Relaxed structures from a DFT study of CO adsorbed on Mo(110) precovered with 7.1 CO per nm²

They can include metastable forms and reference structures, such as a clean host or a free molecule. Learned potentials proposed many of the starting structures, and made any amorphous part.

A slab (C9Mo64O9), relaxed in rev-vdW-DF2 with the first 32 atoms held:
82
Lattice="10.9074 0 0 -3.6358 10.2836 0 0 0 22.5" pbc="T T F"
Mo 0 0 6
Mo 2.727 0 6
Mo 5.454 0 6
Mo 8.181 0 6
Mo -0.909 2.571 6
Mo 1.818 2.571 6
Mo 4.545 2.571 6
Mo 7.272 2.571 6
Mo -1.818 5.142 6
Mo 0.909 5.142 6
Mo 3.636 5.142 6
Mo 6.363 5.142 6
Mo -2.727 7.713 6
Mo 0 7.713 6
Mo 2.727 7.713 6
Mo 5.454 7.713 6
Mo 0.909 1.285 8.226
Mo 3.636 1.285 8.226
Mo 6.363 1.285 8.226
Mo 9.089 1.285 8.226
Mo 0 3.856 8.226
Mo 2.727 3.856 8.226
Mo 5.454 3.856 8.226
Mo 8.181 3.856 8.226
Mo -0.909 6.427 8.226
Mo 1.818 6.427 8.226
Mo 4.545 6.427 8.226
Mo 7.272 6.427 8.226
Mo -1.818 8.998 8.226
Mo 0.909 8.998 8.226
Mo 3.636 8.998 8.226
Mo 6.363 8.998 8.226
Mo 8.189 0.043 10.435
Mo 4.543 2.538 10.448
Mo 1.836 2.595 10.43
Mo -1.817 5.138 10.432
Mo 6.378 5.167 10.449
Mo 0.014 7.704 10.432
Mo 1.828 10.278 10.445
Mo 7.259 10.259 10.422
Mo -0.896 2.577 10.509
Mo 7.25 2.59 10.459
Mo 0.9 5.147 10.457
Mo 3.648 5.148 10.512
Mo -2.724 7.715 10.48
Mo 2.724 7.711 10.47
Mo 5.432 7.719 10.464
Mo -0.914 10.272 10.525
Mo 3.673 1.273 12.63
Mo 9.071 1.279 12.603
Mo 2.702 3.824 12.603
Mo -0.014 3.872 12.62
Mo 7.248 6.41 12.602
Mo -1.793 8.97 12.611
Mo 3.645 8.986 12.647
Mo 6.357 9.005 12.617
Mo 6.391 1.262 12.706
Mo 8.183 3.865 12.716
Mo 4.546 6.348 12.697
Mo -0.88 6.404 12.668
Mo 1.765 6.419 12.664
Mo 0.908 8.989 12.734
Mo 0.892 1.266 12.784
Mo 5.455 3.812 12.768
C 3.132 7.647 14.001
C -3.428 10.245 14.149
C 1.466 2.626 14.189
C 6.152 5.07 14.239
C 4.814 2.67 14.33
C 7.265 0.668 14.447
C 9.059 3.339 14.469
C 0.025 9.522 14.475
O 3.043 6.507 14.556
C -1.46 6.711 14.602
O 7.044 9.51 15.008
O 1.71 3.225 15.194
O 6.366 5.54 15.312
O 4.527 2.302 15.414
O 7.634 0.488 15.54
O 9.412 3.117 15.558
O -0.369 9.74 15.552
O -1.718 6.857 15.721

A slab (C9Mo64O9), relaxed in rev-vdW-DF2 with the first 32 atoms held:
82
Lattice="10.9074 0 0 -3.6358 10.2836 0 0 0 22.5" pbc="T T F"
Mo 0 0 6
Mo 2.727 0 6
Mo 5.454 0 6
Mo 8.181 0 6
Mo -0.909 2.571 6
Mo 1.818 2.571 6
Mo 4.545 2.571 6
Mo 7.272 2.571 6
Mo -1.818 5.142 6
Mo 0.909 5.142 6
Mo 3.636 5.142 6
Mo 6.363 5.142 6
Mo -2.727 7.713 6
Mo 0 7.713 6
Mo 2.727 7.713 6
Mo 5.454 7.713 6
Mo 0.909 1.285 8.226
Mo 3.636 1.285 8.226
Mo 6.363 1.285 8.226
Mo 9.089 1.285 8.226
Mo 0 3.856 8.226
Mo 2.727 3.856 8.226
Mo 5.454 3.856 8.226
Mo 8.181 3.856 8.226
Mo -0.909 6.427 8.226
Mo 1.818 6.427 8.226
Mo 4.545 6.427 8.226
Mo 7.272 6.427 8.226
Mo -1.818 8.998 8.226
Mo 0.909 8.998 8.226
Mo 3.636 8.998 8.226
Mo 6.363 8.998 8.226
Mo 4.54 2.534 10.431
Mo 1.819 2.604 10.437
Mo -1.81 5.138 10.449
Mo 6.394 5.151 10.433
Mo 0.005 7.707 10.427
Mo 2.725 7.737 10.407
Mo 1.827 10.28 10.438
Mo 8.189 0.021 10.477
Mo 10.903 -0.001 10.456
Mo 7.24 2.581 10.466
Mo 9.985 2.575 10.476
Mo 0.895 5.148 10.471
Mo 3.647 5.138 10.507
Mo -2.714 7.727 10.486
Mo 5.441 7.706 10.461
Mo -0.914 10.277 10.478
Mo 0.864 1.238 12.648
Mo 3.632 1.281 12.605
Mo 9.071 1.293 12.625
Mo 2.741 3.818 12.608
Mo 4.525 6.41 12.607
Mo 7.271 6.415 12.644
Mo -1.793 8.997 12.627
Mo 6.369 1.268 12.707
Mo 0.001 3.848 12.689
Mo 8.211 3.854 12.703
Mo 1.791 6.394 12.676
Mo -0.912 6.466 12.694
Mo 0.91 8.993 12.652
Mo 3.619 8.96 12.686
Mo 6.358 8.993 12.672
Mo 5.45 3.863 12.805
C 0.19 0.042 14.107
C 1.216 5.128 14.105
C 4.559 2.687 14.213
C 6.248 5.098 14.171
C 4.24 8.099 14.412
C 7.186 0.723 14.491
C 8.894 3.347 14.546
C -1.51 7.128 14.523
C 1.171 8.862 14.679
O 0.827 4.225 14.849
O 6.927 9.49 14.845
O 6.675 5.853 15.017
O 4.118 2.217 15.221
O 4.438 7.735 15.505
O 7.496 0.6 15.608
O -1.732 7.439 15.62
O 9.135 3.128 15.66
O 1.273 8.807 15.828

A slab (C9Mo64O9), relaxed in rev-vdW-DF2 with the first 32 atoms held:
82
Lattice="10.9074 0 0 -3.6358 10.2836 0 0 0 22.5" pbc="T T F"
Mo 0 0 6
Mo 2.727 0 6
Mo 5.454 0 6
Mo 8.181 0 6
Mo -0.909 2.571 6
Mo 1.818 2.571 6
Mo 4.545 2.571 6
Mo 7.272 2.571 6
Mo -1.818 5.142 6
Mo 0.909 5.142 6
Mo 3.636 5.142 6
Mo 6.363 5.142 6
Mo -2.727 7.713 6
Mo 0 7.713 6
Mo 2.727 7.713 6
Mo 5.454 7.713 6
Mo 0.909 1.285 8.226
Mo 3.636 1.285 8.226
Mo 6.363 1.285 8.226
Mo 9.089 1.285 8.226
Mo 0 3.856 8.226
Mo 2.727 3.856 8.226
Mo 5.454 3.856 8.226
Mo 8.181 3.856 8.226
Mo -0.909 6.427 8.226
Mo 1.818 6.427 8.226
Mo 4.545 6.427 8.226
Mo 7.272 6.427 8.226
Mo -1.818 8.998 8.226
Mo 0.909 8.998 8.226
Mo 3.636 8.998 8.226
Mo 6.363 8.998 8.226
Mo 2.741 0.005 10.418
Mo 5.463 0.002 10.446
Mo 8.192 0.022 10.447
Mo 4.571 2.559 10.448
Mo 0.906 5.136 10.422
Mo 6.375 5.132 10.441
Mo -1.804 5.173 10.447
Mo -3.613 10.275 10.447
Mo 1.835 2.591 10.474
Mo 7.26 2.585 10.459
Mo 9.997 2.556 10.46
Mo 3.635 5.147 10.494
Mo 0 7.703 10.47
Mo 2.714 7.729 10.459
Mo 5.452 7.698 10.473
Mo 8.172 7.729 10.464
Mo 9.074 1.26 12.592
Mo 2.724 3.871 12.603
Mo -0.89 6.412 12.598
Mo 4.584 6.418 12.615
Mo 0.914 1.286 12.688
Mo 3.633 1.268 12.695
Mo 6.357 1.266 12.672
Mo 8.152 3.797 12.685
Mo -0.003 3.861 12.689
Mo 5.449 3.883 12.7
Mo 1.795 6.396 12.659
Mo 7.262 6.405 12.673
Mo -1.858 8.927 12.702
Mo 3.591 8.929 12.686
Mo 0.861 9.012 12.71
Mo 6.317 9.016 12.697
C 7.325 2.67 14.127
C 2.687 7.83 14.097
C -2.771 7.852 14.126
C -0.021 1.75 14.432
C 2.97 2.063 14.44
C -0.553 4.748 14.427
C 4.815 4.688 14.451
C 5.484 9.407 14.51
C 0.13 9.425 14.566
O 2.22 6.948 14.834
O 6.84 1.819 14.876
O 7.66 6.973 14.855
O -0.4 1.848 15.533
O 2.764 2.433 15.53
O 4.542 5.08 15.516
O -0.771 5.186 15.489
O 5.192 9.593 15.62
O -0.114 9.533 15.696

A slab (C9Mo64O9), relaxed in rev-vdW-DF2 with the first 32 atoms held:
82
Lattice="10.9074 0 0 -3.6358 10.2836 0 0 0 22.5" pbc="T T F"
Mo 0 0 6
Mo 2.727 0 6
Mo 5.454 0 6
Mo 8.181 0 6
Mo -0.909 2.571 6
Mo 1.818 2.571 6
Mo 4.545 2.571 6
Mo 7.272 2.571 6
Mo -1.818 5.142 6
Mo 0.909 5.142 6
Mo 3.636 5.142 6
Mo 6.363 5.142 6
Mo -2.727 7.713 6
Mo 0 7.713 6
Mo 2.727 7.713 6
Mo 5.454 7.713 6
Mo 0.909 1.285 8.226
Mo 3.636 1.285 8.226
Mo 6.363 1.285 8.226
Mo 9.089 1.285 8.226
Mo 0 3.856 8.226
Mo 2.727 3.856 8.226
Mo 5.454 3.856 8.226
Mo 8.181 3.856 8.226
Mo -0.909 6.427 8.226
Mo 1.818 6.427 8.226
Mo 4.545 6.427 8.226
Mo 7.272 6.427 8.226
Mo -1.818 8.998 8.226
Mo 0.909 8.998 8.226
Mo 3.636 8.998 8.226
Mo 6.363 8.998 8.226
Mo 2.741 0.005 10.418
Mo 5.463 0.002 10.447
Mo 8.192 0.023 10.447
Mo 4.571 2.559 10.448
Mo 0.906 5.137 10.422
Mo 6.375 5.133 10.442
Mo -1.804 5.174 10.447
Mo -3.613 10.276 10.447
Mo 1.836 2.592 10.474
Mo 7.261 2.586 10.459
Mo 9.997 2.557 10.46
Mo 3.635 5.148 10.493
Mo 0.001 7.704 10.47
Mo 2.714 7.73 10.46
Mo 5.453 7.699 10.472
Mo 8.172 7.73 10.464
Mo 9.076 1.261 12.592
Mo 2.725 3.874 12.602
Mo -0.89 6.414 12.598
Mo 4.583 6.421 12.614
Mo 0.916 1.289 12.688
Mo 3.636 1.274 12.696
Mo 6.359 1.269 12.672
Mo 8.153 3.799 12.686
Mo -0.001 3.864 12.688
Mo 5.453 3.887 12.7
Mo 1.795 6.4 12.66
Mo 7.264 6.407 12.674
Mo -1.856 8.93 12.702
Mo 3.592 8.932 12.686
Mo 0.863 9.017 12.711
Mo 6.319 9.018 12.697
C 7.326 2.674 14.128
C 2.69 7.831 14.099
C -2.764 7.851 14.126
C -0.011 1.758 14.435
C 2.988 2.096 14.434
C -0.541 4.752 14.429
C 4.855 4.72 14.451
C 5.492 9.413 14.512
C 0.143 9.457 14.565
O 2.22 6.951 14.834
O 6.841 1.825 14.88
O 7.669 6.971 14.855
O -0.386 1.858 15.537
O 2.783 2.483 15.518
O 4.599 5.131 15.513
O -0.753 5.19 15.492
O 5.203 9.599 15.622
O -0.097 9.576 15.695

A slab (C9Mo64O9), relaxed in rev-vdW-DF2 with the first 32 atoms held:
82
Lattice="10.9074 0 0 -3.6358 10.2836 0 0 0 22.5" pbc="T T F"
Mo 0 0 6
Mo 2.727 0 6
Mo 5.454 0 6
Mo 8.181 0 6
Mo -0.909 2.571 6
Mo 1.818 2.571 6
Mo 4.545 2.571 6
Mo 7.272 2.571 6
Mo -1.818 5.142 6
Mo 0.909 5.142 6
Mo 3.636 5.142 6
Mo 6.363 5.142 6
Mo -2.727 7.713 6
Mo 0 7.713 6
Mo 2.727 7.713 6
Mo 5.454 7.713 6
Mo 0.909 1.285 8.226
Mo 3.636 1.285 8.226
Mo 6.363 1.285 8.226
Mo 9.089 1.285 8.226
Mo 0 3.856 8.226
Mo 2.727 3.856 8.226
Mo 5.454 3.856 8.226
Mo 8.181 3.856 8.226
Mo -0.909 6.427 8.226
Mo 1.818 6.427 8.226
Mo 4.545 6.427 8.226
Mo 7.272 6.427 8.226
Mo -1.818 8.998 8.226
Mo 0.909 8.998 8.226
Mo 3.636 8.998 8.226
Mo 6.363 8.998 8.226
Mo 8.189 0.043 10.435
Mo 4.543 2.538 10.448
Mo 1.836 2.596 10.43
Mo -1.817 5.138 10.432
Mo 6.378 5.167 10.449
Mo 0.015 7.704 10.432
Mo 1.828 10.278 10.445
Mo 7.259 10.26 10.422
Mo -0.896 2.578 10.509
Mo 7.25 2.59 10.459
Mo 0.9 5.147 10.457
Mo 3.648 5.149 10.512
Mo -2.724 7.716 10.48
Mo 2.724 7.711 10.47
Mo 5.432 7.72 10.465
Mo -0.914 10.272 10.525
Mo 3.674 1.274 12.63
Mo 9.072 1.279 12.603
Mo 2.702 3.825 12.603
Mo -0.013 3.872 12.62
Mo 7.248 6.412 12.602
Mo -1.793 8.971 12.611
Mo 3.645 8.987 12.647
Mo 6.358 9.006 12.617
Mo 6.392 1.263 12.706
Mo 8.184 3.867 12.716
Mo 4.547 6.349 12.698
Mo -0.879 6.406 12.669
Mo 1.766 6.42 12.664
Mo 0.909 8.991 12.734
Mo 0.893 1.267 12.784
Mo 5.456 3.813 12.768
C 3.133 7.648 14.001
C 1.469 2.627 14.189
C 6.155 5.071 14.238
C -3.428 10.247 14.15
C 4.818 2.673 14.332
C 7.269 0.672 14.446
C 9.062 3.346 14.469
C 0.03 9.534 14.475
O 3.043 6.507 14.555
C -1.465 6.729 14.598
O 7.046 9.513 15.012
O 1.713 3.226 15.194
O 6.369 5.539 15.312
O 4.534 2.307 15.418
O 7.64 0.492 15.539
O 9.417 3.127 15.558
O -0.362 9.756 15.551
O -1.725 6.882 15.716
